Relaxed point defects in ThNi (Pnma)

Each is one defect in a periodic cell, named by the atoms that it adds and removes. Nearby atoms may have rearranged, and its site needn't be the most stable one. Unless it was free, the lattice is the bulk crystal's, which may come from another functional.

One interstitial C atom (CNi16Th16), relaxed in r2SCAN with the lattice free:
33
Lattice="-14.1137 -0.0001 -5.7361 14.092 -4.3025 0.0531 -28.184 0 -0.1062" pbc="T T T"
Ni -26.174 -1.072 -5.67
Th -9.954 -3.232 -5.642
Ni -12.082 -1.091 -5.616
Th -24.244 -3.232 -5.53
Th -27.692 -3.232 -4.493
Th -13.603 -3.232 -4.448
Th -6.589 -3.232 -4.44
Ni -29.601 -1.074 -4.442
Ni -15.509 -1.088 -4.389
Ni -22.695 -1.13 -4.154
Th -20.735 -3.232 -4.088
Ni -8.603 -1.032 -4.101
Th -17.116 -3.232 -3.189
Th -3.039 -3.232 -3.198
Ni -19.054 -1.096 -3.153
Ni -4.962 -1.066 -3.1
Ni -9.199 -3.232 -2.8
Th -25.152 -1.045 -2.771
Ni -23.162 -3.232 -2.67
Th -11.06 -1.117 -2.718
Ni -19.695 -3.232 -1.56
Ni -5.375 -3.232 -1.589
Ni -12.7 -3.232 -1.527
Ni 1.515 -3.232 -1.498
Th -0.46 -1.116 -1.457
Th -14.552 -1.046 -1.51
Th -7.508 -1.354 -1.376
Th -21.6 -0.808 -1.429
C 6.474 -3.232 -1.105
Th -18.067 -1.094 -0.357
Ni -16.026 -3.232 -0.334
Ni -2.045 -3.232 -0.291
Th -3.975 -1.068 -0.304
